Relaxed surfaces of Pr4O4S3 (Amm2)

Miller indices refer to the conventional cell with roughly a = 8.3 Å, b = 4.0 Å, c = 12.7 Å. A slab's termination, or an adsorbate's site, needn't be the most stable one. Unless it was free, the lattice is the bulk crystal's, which may come from another functional.

A (100) slab (8 O, 8 Pr and 6 S atoms), relaxed in r2SCAN with the first 8 atoms held:
22
Lattice="3.989 0 0 0 12.7562 0 0 0 24.0113" pbc="T T F"
S 0 0.142 10.93
S 1.995 6.52 10.93
Pr 1.995 2.211 12.006
O 0 3.529 12.006
Pr 0 8.589 12.006
O 1.995 9.907 12.006
S 0 0.142 13.082
S 1.995 6.52 13.082
O 0 3.283 7.83
Pr 1.995 2.048 7.918
S 0 12.618 8.128
Pr 1.995 10.813 9.766
O 1.995 3.218 9.877
Pr 0 4.452 9.877
O 0 9.64 9.914
O 1.995 3.262 14.098
O 0 9.596 14.135
Pr 1.995 10.83 14.134
Pr 0 4.435 14.245
S 1.995 6.24 15.883
Pr 0 8.427 16.093
O 1.995 9.661 16.182

A (100) slab (8 O, 8 Pr and 6 S atoms), relaxed in r2SCAN with the first 13 atoms held:
22
Lattice="3.989 0 0 0 12.7562 0 0 0 24.0113" pbc="T T F"
O 0 3.283 6.58
Pr 1.995 2.048 6.668
S 0 12.618 6.878
Pr 1.995 10.813 8.516
O 1.995 3.218 8.627
Pr 0 4.452 8.627
O 0 9.64 8.664
S 0 0.142 9.68
S 1.995 6.52 9.68
Pr 1.995 2.211 10.756
O 0 3.529 10.756
Pr 0 8.589 10.756
O 1.995 9.907 10.756
S 0 0.221 11.958
S 1.995 6.539 11.968
O 1.995 3.262 12.849
O 0 9.628 12.872
Pr 1.995 10.863 12.866
Pr 0 4.421 12.984
S 1.995 6.251 14.622
Pr 0 8.459 14.813
O 1.995 9.678 14.918

A (100) slab with H added as an adsorbate (1 H, 16 O, 16 Pr and 12 S atoms, net moment 1 μB), relaxed in r2SCAN with the first 26 atoms held:
45
Lattice="7.9781 0 0 0 12.7562 0 0 0 24.0113" pbc="T T F"
O 0 3.283 6.58
O 3.989 3.283 6.58
Pr 1.995 2.048 6.668
Pr 5.984 2.048 6.668
S 0 12.618 6.878
S 3.989 12.618 6.878
Pr 1.995 10.813 8.516
Pr 5.984 10.813 8.516
O 1.995 3.218 8.627
O 5.984 3.218 8.627
Pr 0 4.452 8.627
Pr 3.989 4.452 8.627
O 0 9.64 8.664
O 3.989 9.64 8.664
S 0 0.142 9.68
S 3.989 0.142 9.68
S 1.995 6.52 9.68
S 5.984 6.52 9.68
Pr 1.995 2.211 10.756
Pr 5.984 2.211 10.756
O 0 3.529 10.756
O 3.989 3.529 10.756
Pr 0 8.589 10.756
Pr 3.989 8.589 10.756
O 1.995 9.907 10.756
O 5.984 9.907 10.756
S 7.963 0.27 11.942
S 5.979 6.532 11.9
S 2.004 6.477 11.974
S 3.883 0.432 12.842
O 6.016 3.351 12.853
O 3.98 9.615 12.864
O 7.953 9.676 12.865
Pr 2.03 10.941 12.863
Pr 5.908 10.954 12.865
Pr 4.097 4.499 13.006
Pr 7.899 4.547 13.002
O 1.976 3.171 13.061
H 2.185 2.334 13.51
S 1.992 6.245 14.598
S 5.981 6.25 14.609
Pr 3.972 8.523 14.834
Pr 7.964 8.545 14.793
O 1.988 9.703 14.923
O 5.96 9.712 14.918

A (100) slab with H added as an adsorbate (1 H, 16 O, 16 Pr and 12 S atoms, net moment 1 μB), relaxed in r2SCAN with the first 26 atoms held:
45
Lattice="7.9781 0 0 0 12.7562 0 0 0 24.0113" pbc="T T F"
O 0 3.283 6.58
O 3.989 3.283 6.58
Pr 1.995 2.048 6.668
Pr 5.984 2.048 6.668
S 0 12.618 6.878
S 3.989 12.618 6.878
Pr 1.995 10.813 8.516
Pr 5.984 10.813 8.516
O 1.995 3.218 8.627
O 5.984 3.218 8.627
Pr 0 4.452 8.627
Pr 3.989 4.452 8.627
O 0 9.64 8.664
O 3.989 9.64 8.664
S 0 0.142 9.68
S 3.989 0.142 9.68
S 1.995 6.52 9.68
S 5.984 6.52 9.68
Pr 1.995 2.211 10.756
Pr 5.984 2.211 10.756
O 0 3.529 10.756
O 3.989 3.529 10.756
Pr 0 8.589 10.756
Pr 3.989 8.589 10.756
O 1.995 9.907 10.756
O 5.984 9.907 10.756
S 5.984 6.512 11.918
S 0.006 0.238 11.96
S 3.983 0.238 11.96
S 1.995 6.851 12.485
O 1.995 3.331 12.84
O 5.984 3.26 12.843
O 4.009 9.663 12.854
O 7.958 9.663 12.854
Pr 1.994 10.841 12.863
Pr 5.983 10.867 12.868
Pr 4.01 4.427 12.961
Pr 7.958 4.427 12.961
S 5.984 6.173 14.606
Pr 0.001 8.379 14.736
Pr 3.987 8.379 14.736
O 1.995 9.585 14.876
O 5.983 9.573 14.891
S 1.994 6.057 15.453
H 1.995 5.722 16.761

A (100) slab with H added as an adsorbate (1 H, 16 O, 16 Pr and 12 S atoms, net moment 1 μB), relaxed in r2SCAN with the first 26 atoms held:
45
Lattice="7.9781 0 0 0 12.7562 0 0 0 24.0113" pbc="T T F"
O 0 3.283 6.58
O 3.989 3.283 6.58
Pr 1.995 2.048 6.668
Pr 5.984 2.048 6.668
S 0 12.618 6.878
S 3.989 12.618 6.878
Pr 1.995 10.813 8.516
Pr 5.984 10.813 8.516
O 1.995 3.218 8.627
O 5.984 3.218 8.627
Pr 0 4.452 8.627
Pr 3.989 4.452 8.627
O 0 9.64 8.664
O 3.989 9.64 8.664
S 0 0.142 9.68
S 3.989 0.142 9.68
S 1.995 6.52 9.68
S 5.984 6.52 9.68
Pr 1.995 2.211 10.756
Pr 5.984 2.211 10.756
O 0 3.529 10.756
O 3.989 3.529 10.756
Pr 0 8.589 10.756
Pr 3.989 8.589 10.756
O 1.995 9.907 10.756
O 5.984 9.907 10.756
S 3.989 0.203 11.932
S 1.993 6.533 11.958
S 5.985 6.533 11.958
O 2 3.269 12.837
O 5.978 3.269 12.837
S 0 0.404 12.872
O 0 9.618 12.868
O 3.989 9.613 12.884
Pr 1.989 10.849 12.893
Pr 5.99 10.85 12.893
Pr 0 4.422 12.984
Pr 3.989 4.426 12.986
H 0.002 0.903 14.125
S 1.992 6.227 14.627
S 5.987 6.227 14.627
Pr 0 8.436 14.81
Pr 3.989 8.431 14.812
O 1.995 9.647 14.923
O 5.984 9.647 14.922

A (100) slab (16 O, 16 Pr and 12 S atoms), relaxed in r2SCAN with the first 26 atoms held:
44
Lattice="7.9781 0 0 0 12.7562 0 0 0 24.0113" pbc="T T F"
O 0 3.283 6.58
O 3.989 3.283 6.58
Pr 1.995 2.048 6.668
Pr 5.984 2.048 6.668
S 0 12.618 6.878
S 3.989 12.618 6.878
Pr 1.995 10.813 8.516
Pr 5.984 10.813 8.516
O 1.995 3.218 8.627
O 5.984 3.218 8.627
Pr 0 4.452 8.627
Pr 3.989 4.452 8.627
O 0 9.64 8.664
O 3.989 9.64 8.664
S 0 0.142 9.68
S 3.989 0.142 9.68
S 1.995 6.52 9.68
S 5.984 6.52 9.68
Pr 1.995 2.211 10.756
Pr 5.984 2.211 10.756
O 0 3.529 10.756
O 3.989 3.529 10.756
Pr 0 8.589 10.756
Pr 3.989 8.589 10.756
O 1.995 9.907 10.756
O 5.984 9.907 10.756
S 0 0.221 11.958
S 3.989 0.222 11.958
S 1.994 6.541 11.979
S 5.984 6.537 11.963
O 1.995 3.26 12.85
O 5.984 3.261 12.848
O 3.989 9.631 12.871
O 7.977 9.63 12.871
Pr 1.995 10.863 12.865
Pr 5.983 10.864 12.864
Pr 0 4.419 12.984
Pr 3.99 4.419 12.982
S 1.995 6.246 14.625
S 5.982 6.246 14.628
Pr 3.99 8.457 14.809
Pr 7.976 8.454 14.807
O 1.994 9.671 14.915
O 5.983 9.673 14.915

A (100) slab (16 O, 16 Pr and 12 S atoms), relaxed in HSE06+D4 with the first 26 atoms held:
44
Lattice="7.9781 0 0 0 12.7562 0 0 0 24.0113" pbc="T T F"
O 0 3.283 6.58
O 3.989 3.283 6.58
Pr 1.995 2.048 6.668
Pr 5.984 2.048 6.668
S 0 12.618 6.878
S 3.989 12.618 6.878
Pr 1.995 10.813 8.516
Pr 5.984 10.813 8.516
O 1.995 3.218 8.627
O 5.984 3.218 8.627
Pr 0 4.452 8.627
Pr 3.989 4.452 8.627
O 0 9.64 8.664
O 3.989 9.64 8.664
S 0 0.142 9.68
S 3.989 0.142 9.68
S 1.995 6.52 9.68
S 5.984 6.52 9.68
Pr 1.995 2.211 10.756
Pr 5.984 2.211 10.756
O 0 3.529 10.756
O 3.989 3.529 10.756
Pr 0 8.589 10.756
Pr 3.989 8.589 10.756
O 1.995 9.907 10.756
O 5.984 9.907 10.756
S 0 0.207 11.914
S 3.989 0.207 11.914
S 1.995 6.532 11.899
S 5.984 6.532 11.899
O 1.995 3.277 12.822
O 5.984 3.277 12.822
O 0 9.629 12.848
O 3.989 9.629 12.848
Pr 1.995 10.849 12.847
Pr 5.984 10.849 12.847
Pr 0 4.432 12.956
Pr 3.989 4.432 12.956
S 1.995 6.267 14.574
S 5.984 6.267 14.574
Pr 0 8.448 14.777
Pr 3.989 8.448 14.777
O 1.995 9.662 14.873
O 5.984 9.662 14.873

A (100) slab with H added as an adsorbate (1 H, 16 O, 16 Pr and 12 S atoms, net moment 1 μB), relaxed in HSE06+D4 with the first 26 atoms held:
45
Lattice="7.9781 0 0 0 12.7562 0 0 0 24.0113" pbc="T T F"
O 0 3.283 6.58
O 3.989 3.283 6.58
Pr 1.995 2.048 6.668
Pr 5.984 2.048 6.668
S 0 12.618 6.878
S 3.989 12.618 6.878
Pr 1.995 10.813 8.516
Pr 5.984 10.813 8.516
O 1.995 3.218 8.627
O 5.984 3.218 8.627
Pr 0 4.452 8.627
Pr 3.989 4.452 8.627
O 0 9.64 8.664
O 3.989 9.64 8.664
S 0 0.142 9.68
S 3.989 0.142 9.68
S 1.995 6.52 9.68
S 5.984 6.52 9.68
Pr 1.995 2.211 10.756
Pr 5.984 2.211 10.756
O 0 3.529 10.756
O 3.989 3.529 10.756
Pr 0 8.589 10.756
Pr 3.989 8.589 10.756
O 1.995 9.907 10.756
O 5.984 9.907 10.756
S 7.963 0.257 11.896
S 2.003 6.471 11.906
S 5.979 6.53 11.852
S 3.881 0.405 12.788
O 6.013 3.37 12.827
O 3.978 9.611 12.84
O 7.954 9.676 12.839
Pr 2.033 10.929 12.841
Pr 5.904 10.939 12.843
O 1.978 3.188 13.036
Pr 4.101 4.519 12.972
Pr 7.893 4.562 12.968
H 2.171 2.367 13.512
S 1.99 6.26 14.544
S 5.98 6.262 14.558
Pr 3.969 8.514 14.799
Pr 7.965 8.539 14.756
O 1.988 9.687 14.881
O 5.958 9.692 14.876
